Relaxed surfaces of Sr3N21Ti14 (P3)

Miller indices refer to the conventional cell with roughly a = 8.0 Å, c = 8.4 Å. A slab's termination, or an adsorbate's site, needn't be the most stable one. Unless it was free, the lattice is the bulk crystal's, which may come from another functional.

A (3-1-22) slab (105 N, 15 Sr and 70 Ti atoms), relaxed in r2SCAN with the first 38 atoms held:
190
Lattice="11.6985 0 0 -0.8426 18.0732 0 0 0 25.0094" pbc="T T F"
N 0.292 1.573 12.172
N 1.851 4.161 12.179
N 3.411 6.735 12.164
N 4.876 9.378 12.23
N 6.422 11.947 12.234
Sr 3.66 11.951 12.155
N 8.05 14.494 12.169
N 9.519 17.116 12.222
Ti 5.199 7.405 12.43
N 2.704 0.151 12.511
Ti 2.091 2.246 12.468
N 4.249 2.717 12.532
Ti 3.679 4.848 12.454
N 5.793 5.289 12.516
N 7.346 7.91 12.501
Ti 6.735 10.008 12.473
N 8.874 10.455 12.499
Ti 8.294 12.588 12.456
N 10.435 13.056 12.515
Ti 9.856 15.17 12.471
N 0.291 15.632 12.493
Ti 2.492 16.07 12.518
Ti -0.279 17.716 12.47
Ti 4.83 0.616 12.552
Ti 6.386 3.195 12.561
Ti 7.894 5.768 12.589
Ti 9.48 8.352 12.557
Ti 11.023 10.973 12.593
Ti 0.845 13.549 12.554
Sr 6.761 16.543 12.639
N 6.762 1.208 12.753
Sr 9.596 1.644 12.76
N 8.21 3.846 12.848
N 9.74 6.429 12.819
N -0.407 9.039 12.82
N 1.166 11.62 12.827
N 2.688 14.169 12.839
N 4.265 16.777 12.854
N 11.135 2.128 7.122
N 8.255 0.267 7.604
N 2.697 10.723 7.636
N 5.754 15.776 7.631
Sr 10 8.067 7.696
N 0.443 1.497 7.792
N 11.187 5.633 7.843
N 4.056 13.351 7.832
Ti 9.969 0.704 7.924
Ti 0.041 3.864 7.955
N 0.94 8.233 7.968
Ti 7.416 16.45 8.002
N 1.926 4.155 8.057
Ti 1.278 6.42 8.138
N 3.408 6.739 8.086
Ti 2.792 8.913 8.067
N 5.028 9.284 8.125
Ti 4.367 11.454 8.059
N 6.573 11.884 8.072
Sr 1.398 12.784 8.096
Ti 5.856 13.931 8.065
N 8.176 14.443 8.13
N 9.758 16.951 8.082
Sr 3.358 15.963 8.168
Ti 2.494 2.059 8.321
Ti 3.95 4.716 8.321
Ti 5.474 7.275 8.334
Ti 8.589 12.377 8.334
Ti 0.078 17.456 8.344
N 2.748 0.104 8.391
N 4.246 2.747 8.398
N 5.776 5.333 8.376
N 7.397 7.896 8.354
Ti 6.98 9.843 8.357
N 8.929 10.418 8.354
N 10.504 13.01 8.392
Ti 10.127 14.944 8.368
N 0.452 15.544 8.354
Sr 7.179 1.016 9.711
N 9.97 1.007 9.906
N -0.101 3.582 9.876
N 2.959 8.795 9.997
N 4.518 11.35 9.989
N 6.043 13.92 9.999
N 7.536 16.547 10.012
N 1.343 6.239 10.079
Ti 7.808 14.593 10.223
N -0.096 17.617 10.246
Ti 0.102 1.694 10.252
N 2.276 2.127 10.252
Ti 4.442 2.631 10.331
Ti 1.69 4.303 10.294
N 3.812 4.741 10.258
Ti 6.079 5.145 10.251
Ti 3.215 6.869 10.293
N 5.401 7.314 10.259
Ti 7.585 7.738 10.293
Ti 4.74 9.447 10.265
N 6.954 9.883 10.275
Ti 9.14 10.305 10.29
Ti 6.308 12.054 10.27
N 8.49 12.445 10.254
Ti 10.665 12.875 10.334
N 10.052 15.068 10.267
Ti 0.575 15.456 10.332
Ti 9.372 17.163 10.29
Ti 2.937 0.031 10.356
Sr 10.342 5.637 10.426
N 9.493 8.347 10.505
Sr 0.588 8.819 10.539
N 4.738 0.699 10.605
N 6.257 3.242 10.601
N 7.841 5.851 10.616
N 10.928 10.99 10.62
N 0.792 13.552 10.585
N 2.359 16.177 10.587
Sr 0.969 4.763 14.382
N 5.335 7.341 14.405
N 8.403 12.499 14.402
N 9.946 15.108 14.44
N -0.17 17.682 14.381
N 2.136 2.231 14.457
N 3.693 4.807 14.477
N 6.798 9.981 14.462
Ti 2.436 0.284 14.666
Ti 6.865 1.159 14.748
Ti 3.972 2.903 14.738
Ti 5.555 5.466 14.717
Ti 9.901 6.338 14.716
Ti 7.135 8.021 14.736
N 9.301 8.457 14.736
Ti -0.151 8.862 14.72
Ti 8.661 10.568 14.708
N 10.874 11.057 14.746
Ti 1.323 11.451 14.722
Ti 10.175 13.2 14.703
Ti 0.055 15.791 14.692
N 4.634 0.745 14.763
N 6.17 3.293 14.754
Ti 8.399 3.77 14.805
N 7.747 5.893 14.765
N 0.71 13.641 14.764
Ti 2.884 14.071 14.759
N 2.232 16.215 14.782
Ti 4.396 16.682 14.778
N 8.65 1.841 15.008
N 10.209 4.419 14.98
N 0.026 6.97 14.998
Sr 4.141 9.405 15.035
N 3.233 12.117 15.037
Sr 6.06 12.627 15.045
N 6.218 17.33 15.001
N 1.613 9.568 15.05
N 4.659 14.763 15.162
N 2.635 0.189 16.647
N 7.371 7.873 16.623
N 8.899 10.447 16.602
N 10.389 13.099 16.641
N 0.222 15.653 16.642
Ti 4.549 0.837 16.672
N 4.125 2.79 16.695
Ti 6.16 3.357 16.665
N 5.756 5.317 16.652
Ti 7.668 5.958 16.7
Ti 9.229 8.514 16.68
Ti 10.723 11.075 16.665
Ti 0.515 13.696 16.675
Ti 2.056 16.352 16.7
N 6.544 1.334 16.896
Ti 8.859 1.744 16.95
N 8.094 3.898 16.868
Ti 10.363 4.356 16.922
Ti 0.17 6.836 16.916
N 11.236 9.071 16.903
N 1.022 11.668 16.921
Sr 9.158 15.651 16.937
N 0.555 4.912 16.997
N 9.715 6.443 16.97
Ti 1.623 9.379 17.024
Ti 2.931 11.939 17.044
N 4.125 16.893 16.97
Ti 6.407 17.37 16.961
Sr 1.177 2.219 17.061
Ti 4.78 15.079 17.115
Sr 3.258 5.516 17.16
N 2.565 14.269 17.197
N 1.859 7.56 17.339
N 3.352 10.222 17.329
N 6.544 15.451 17.348
N 8.107 17.962 17.307
N 10.478 2.561 17.422
N 3.62 13.632 17.843

A (2-1-11) slab (63 N, 9 Sr and 42 Ti atoms), relaxed in r2SCAN with the first 40 atoms held:
114
Lattice="11.6985 0 0 3.5566 11.1448 0 0 0 25.9577" pbc="T T F"
N 5.835 7.905 11.033
Sr 13.08 9.962 11.313
Ti 11.947 0.999 11.384
N 12.119 3.156 11.445
N 12.25 7.327 11.391
Ti 12.322 5.339 11.48
N 3.877 10.185 11.539
Ti 10.011 3.212 11.937
N 10.163 5.419 11.948
N 10.322 9.565 11.9
N 10.1 1.251 12.036
Ti 10.391 7.591 12.013
N 4.731 0.607 12.364
Ti 8.027 5.465 12.426
N 8.168 3.518 12.546
N 8.252 7.632 12.459
Ti 8.421 9.833 12.491
N 2.806 2.859 12.893
Ti 2.943 0.896 13.025
Ti 6.103 7.744 12.973
N 6.281 9.892 12.997
N 6.203 5.774 13.066
N 12.562 5.116 13.404
N 0.795 0.984 13.527
Ti 4.155 9.948 13.461
Ti 12.698 3.184 13.558
N 4.262 8 13.612
Ti 10.36 1.055 13.967
N 10.565 3.221 14.02
Sr 13.467 7.34 13.965
N 10.704 7.419 13.958
N 13.921 10.17 14.046
Ti 10.733 5.414 14.081
N 8.693 9.602 14.431
Ti 8.364 3.262 14.457
N 8.619 5.49 14.52
Sr 11.087 10.191 14.481
N 8.549 1.341 14.645
Ti 8.832 7.662 14.591
Sr 4.095 3.398 14.925
Sr 6.638 5.35 7.674
N 6.02 2.618 7.799
N 9.159 5.809 7.824
N 9.234 9.776 7.809
Ti 9.085 7.709 7.943
Ti 5.795 0.682 7.955
N 12.474 6.089 8.347
N 3.951 0.839 8.386
N 4.133 4.935 8.363
N 7.326 7.849 8.407
Ti 4.307 3.006 8.484
Ti 7.319 9.848 8.561
N 2.062 3.037 8.806
Ti 2.328 4.927 8.833
N 5.474 10.184 8.941
Ti 1.91 0.959 9.013
N 11.74 5.277 9.161
N 11.837 9.311 9.294
N 11.748 1.252 9.464
Ti 11.622 3.129 9.523
Ti 11.786 7.515 9.516
Ti 9.545 5.379 9.586
N 6.335 0.537 9.736
N 9.785 7.572 9.802
N 9.786 3.448 9.919
Ti 10.107 9.739 9.872
Sr 7.322 2.727 10.246
N 4.533 2.853 10.407
N 7.623 5.6 10.386
Ti 7.59 7.566 10.422
N 7.819 9.796 10.401
Ti 4.547 0.868 10.541
N 2.441 5.024 10.752
N 2.397 0.954 10.885
Sr 4.865 5.551 10.903
Ti 5.619 9.819 10.851
Ti 2.646 3.093 11.046
N 3.318 0.796 14.963
Ti 6.427 5.547 14.954
N 6.547 3.622 15.091
N 6.687 7.713 15.062
Ti 6.945 9.975 15.092
N 1.387 3.025 15.476
Ti 4.522 7.764 15.507
N 4.836 9.991 15.532
Ti 1.459 1.141 15.567
N 4.6 5.814 15.601
N 10.919 5.178 16.016
N 11.029 1.048 16.153
N 2.74 8.068 16.232
Ti 14.113 10.099 16.165
Ti 10.959 3.225 16.338
Ti 9.07 5.434 16.433
N 8.935 3.369 16.537
N 9.007 7.396 16.479
Ti 8.627 1.214 16.577
N 12.419 10.468 16.617
Ti 7.186 7.667 16.938
Ti 6.746 3.414 16.987
N 7.183 9.683 17.029
N 7.001 5.588 17.133
N 6.936 1.561 17.254
Ti 5.276 9.945 17.369
Sr 4.583 0.876 17.518
N 4.819 3.632 17.473
Ti 4.883 5.562 17.522
N 5.15 7.881 17.526
N 1.816 0.851 17.553
Sr 2.024 3.97 17.926
Ti 11.705 0.983 17.989
Ti 3.295 7.938 18.016
N 11.449 2.847 18.11
N 3.392 10.063 18.128
N 3.29 6.102 18.429
